Relaxed structures: Ga2PbBr6

In Ga2PbBr6, one Ga atom in 8 (site 1 of 2) was replaced by Ge or Sn. All runs used one cell of 36 atoms, in which the atoms and the lattice relaxed.

Ga2PbBr6 (R3), relaxed in HSE06+D3(BJ):
{"group": "R3", "cell": {"a": 6.794, "c": 21.775}, "sites": [["Br", "9b", 0.0024, 0.6726, 0.7608], ["Br", "9b", 0.0056, 0.3378, 0.2399], ["Ga", "3a", 0, 0, 0.6124], ["Ga", "3a", 0, 0, 0.7219], ["Pb", "3a", 0, 0, 0.0001]]}

Ge substituting for Ga (site 1 of 2) in Ga2PbBr6 (R3), 1 in 8, spin-polarized, relaxed in r2SCAN+D3(BJ):
{"group": "R3", "cell": {"a": 13.868, "c": 21.794}, "sites": [["Br", "9b", 0.0021, 0.673, 0.4271], ["Br", "9b", 0.003, 0.1829, 0.7524], ["Br", "9b", 0.0059, 0.3342, 0.9072], ["Br", "9b", 0.0074, 0.8376, 0.9035], ["Br", "9b", 0.0123, 0.1696, 0.092], ["Br", "9b", 0.1607, 0.1604, 0.585], ["Br", "9b", 0.1663, 0.6734, 0.9022], ["Br", "9b", 0.1711, 0.493, 0.0953], ["Ga", "3a", 0, 0, 0.6242], ["Ga", "9b", 0.1617, 0.828, 0.0534], ["Ga", "9b", 0.1652, 0.8316, 0.9441], ["Ge", "3a", 0, 0, 0.7369], ["Pb", "3a", 0, 0, 0.9975], ["Pb", "9b", 0.0109, 0.5019, 0.0006]]}

Ge substituting for Ga (site 1 of 2) in Ga2PbBr6 (R3), 1 in 8, spin-polarized, relaxed in rVV10:
{"group": "R3", "cell": {"a": 13.903, "c": 21.511}, "sites": [["Br", "9b", 0.0011, 0.8324, 0.902], ["Br", "9b", 0.0023, 0.6687, 0.4294], ["Br", "9b", 0.0036, 0.3368, 0.572], ["Br", "9b", 0.0047, 0.8377, 0.5807], ["Br", "9b", 0.0055, 0.1682, 0.0943], ["Br", "9b", 0.0079, 0.1882, 0.7552], ["Br", "9b", 0.1671, 0.0085, 0.4301], ["Br", "9b", 0.1672, 0.1615, 0.2349], ["Ga", "3a", 0, 0, 0.6205], ["Ga", "9b", 0, 0.501, 0.6096], ["Ga", "9b", 0.1629, 0.8291, 0.0555], ["Ge", "3a", 0, 0, 0.7379], ["Pb", "3a", 0, 0, 0.9979], ["Pb", "9b", 0.009, 0.5019, 0]]}

Ge substituting for Ga (site 1 of 2) in Ga2PbBr6 (R3), 1 in 8, spin-polarized, relaxed in HSE06+D3(BJ):
{"group": "R3", "cell": {"a": 13.711, "c": 21.47}, "sites": [["Br", "9b", 0.0013, 0.6639, 0.0947], ["Br", "9b", 0.002, 0.338, 0.5731], ["Br", "9b", 0.0024, 0.839, 0.5839], ["Br", "9b", 0.0041, 0.8346, 0.9027], ["Br", "9b", 0.0058, 0.1854, 0.7528], ["Br", "9b", 0.0093, 0.1691, 0.0928], ["Br", "9b", 0.1694, 0.6729, 0.9016], ["Br", "9b", 0.1708, 0.0108, 0.4298], ["Ga", "3a", 0, 0, 0.6231], ["Ga", "9b", 0.1617, 0.828, 0.0545], ["Ga", "9b", 0.1651, 0.8315, 0.9432], ["Ge", "3a", 0, 0, 0.7376], ["Pb", "3a", 0, 0, 0.9975], ["Pb", "9b", 0.0109, 0.5017, 0.0005]]}

Sn substituting for Ga (site 1 of 2) in Ga2PbBr6 (R3), 1 in 8, spin-polarized, relaxed in r2SCAN+D3(BJ):
{"group": "R3", "cell": {"a": 13.943, "c": 21.793}, "sites": [["Br", "9b", 0.0023, 0.6621, 0.0931], ["Br", "9b", 0.0039, 0.1966, 0.7531], ["Br", "9b", 0.0068, 0.3341, 0.908], ["Br", "9b", 0.008, 0.839, 0.9023], ["Br", "9b", 0.0171, 0.17, 0.0919], ["Br", "9b", 0.1619, 0.1579, 0.586], ["Br", "9b", 0.1658, 0.6746, 0.9007], ["Br", "9b", 0.1735, 0.0162, 0.4274], ["Ga", "3a", 0, 0, 0.6253], ["Ga", "9b", 0.0002, 0.5029, 0.6099], ["Ga", "9b", 0.1583, 0.825, 0.0526], ["Pb", "3a", 0, 0, 0.9977], ["Pb", "9b", 0.0141, 0.5016, 0.0009], ["Sn", "3a", 0, 0, 0.7465]]}

Sn substituting for Ga (site 1 of 2) in Ga2PbBr6 (R3), 1 in 8, spin-polarized, relaxed in rVV10:
{"group": "R3", "cell": {"a": 13.986, "c": 21.464}, "sites": [["Br", "9b", 0.0004, 0.3293, 0.9058], ["Br", "9b", 0.0018, 0.8341, 0.9005], ["Br", "9b", 0.0021, 0.8374, 0.5825], ["Br", "9b", 0.005, 0.6701, 0.4289], ["Br", "9b", 0.0103, 0.2033, 0.7536], ["Br", "9b", 0.0109, 0.1683, 0.0945], ["Br", "9b", 0.1673, 0.0133, 0.4291], ["Br", "9b", 0.1691, 0.1616, 0.2331], ["Ga", "3a", 0, 0, 0.6236], ["Ga", "9b", 0.0005, 0.5019, 0.6086], ["Ga", "9b", 0.1598, 0.8261, 0.0548], ["Pb", "3a", 0, 0, 0.998], ["Pb", "9b", 0.0123, 0.5019, 0], ["Sn", "3a", 0, 0, 0.7505]]}

Sn substituting for Ga (site 1 of 2) in Ga2PbBr6 (R3), 1 in 8, spin-polarized, relaxed in HSE06+D3(BJ):
{"group": "R3", "cell": {"a": 13.783, "c": 21.453}, "sites": [["Br", "9b", 0.0027, 0.3391, 0.5739], ["Br", "9b", 0.0044, 0.8359, 0.9016], ["Br", "9b", 0.0051, 0.6716, 0.4276], ["Br", "9b", 0.0069, 0.1991, 0.7528], ["Br", "9b", 0.0139, 0.1691, 0.093], ["Br", "9b", 0.162, 0.1615, 0.5847], ["Br", "9b", 0.1695, 0.6747, 0.9002], ["Br", "9b", 0.171, 0.015, 0.4287], ["Ga", "3a", 0, 0, 0.6239], ["Ga", "9b", 0, 0.508, 0.7206], ["Ga", "9b", 0.0005, 0.5027, 0.6092], ["Pb", "3a", 0, 0, 0.9978], ["Pb", "9b", 0.0139, 0.5017, 0.0005], ["Sn", "3a", 0, 0, 0.7469]]}
